Relaxed surfaces of Zr3CoP2 (Pnma)

Miller indices refer to the conventional cell with roughly a = 10.5 Å, b = 3.7 Å, c = 10.4 Å. A slab's termination, or an adsorbate's site, needn't be the most stable one. Unless it was free, the lattice is the bulk crystal's, which may come from another functional.

A (210) slab (16 Co, 32 P and 48 Zr atoms), relaxed in r2SCAN:
96
Lattice="10.4076 0 0 0 12.7932 0 0 0 26.9749" pbc="T T F"
Zr 0.503 0.854 7.679
Zr 4.701 7.251 7.679
P 4.842 4.571 7.935
P 0.362 10.968 7.935
P 8.376 1.422 8.087
P 7.235 7.818 8.087
Zr 2.171 5.142 8.535
Zr 3.032 11.539 8.535
Zr 3.795 2.217 8.671
Zr 1.409 8.614 8.671
Co 6.553 5.836 8.873
Co 9.058 12.232 8.873
Co 1.325 2.754 9.011
Co 3.878 9.151 9.011
Zr 7.007 3.375 9.217
Zr 8.605 9.771 9.217
Zr 6.476 0.158 9.482
Zr 9.136 6.555 9.482
P 1.884 0.812 9.93
P 3.32 7.208 9.93
P 0.143 4.343 10.074
P 5.06 10.74 10.074
Zr 9.667 1.66 10.483
Zr 5.945 8.057 10.483
Zr 4.551 4.95 10.575
Zr 0.653 11.346 10.575
P 5.127 2.247 10.911
P 0.076 8.644 10.911
P 7.181 5.632 10.978
P 8.43 12.029 10.978
Zr 2.087 3.101 11.524
Zr 1.329 6.376 11.539
Zr 3.117 9.497 11.524
Zr 3.875 12.773 11.539
Co 6.695 3.606 11.763
Co 8.916 10.002 11.763
Co 1.321 0.666 12.09
Co 3.883 7.062 12.09
Zr 7.173 1.175 12.432
Zr 9.147 4.392 12.364
Zr 8.438 7.572 12.432
Zr 6.465 10.788 12.364
P 3.282 5.099 12.984
P 1.921 11.496 12.984
P 10.403 2.166 13.101
P 5.208 8.562 13.101
Zr 5.897 5.821 13.401
Zr 9.715 12.218 13.401
Zr 4.511 2.784 13.574
Zr 0.693 9.181 13.574
P 5.199 0.043 13.874
P 0.004 6.439 13.874
P 7.125 3.506 13.991
P 8.486 9.902 13.991
Zr 1.969 1.033 14.543
Zr 3.235 7.43 14.543
Zr 1.261 4.213 14.611
Zr 3.943 10.61 14.611
Co 6.525 1.543 14.885
Co 9.086 7.939 14.885
Co 3.713 4.999 15.212
Co 1.491 11.396 15.212
Zr 9.078 2.229 15.436
Zr 6.533 8.625 15.436
Zr 8.321 5.504 15.451
Zr 7.291 11.901 15.451
P 3.226 2.973 15.997
P 1.977 9.369 15.997
P 5.28 6.358 16.063
P 10.331 12.754 16.063
Zr 5.857 3.655 16.4
Zr 9.755 10.052 16.4
Zr 4.463 0.548 16.492
Zr 0.741 6.945 16.492
P 10.264 4.262 16.901
P 5.347 10.659 16.901
P 7.088 1.397 17.045
P 8.524 7.793 17.045
Zr 1.272 2.05 17.493
Zr 3.932 8.447 17.493
Zr 3.401 5.231 17.758
Zr 1.803 11.627 17.758
Co 9.082 5.851 17.964
Co 6.529 12.248 17.964
Co 3.855 2.769 18.102
Co 1.349 9.166 18.102
Zr 6.613 6.388 18.304
Zr 8.998 12.785 18.304
Zr 8.236 3.463 18.44
Zr 7.375 9.859 18.44
P 3.172 0.787 18.888
P 2.032 7.183 18.888
P 5.566 4.034 19.04
P 10.046 10.431 19.04
Zr 5.707 1.354 19.296
Zr 9.904 7.751 19.296
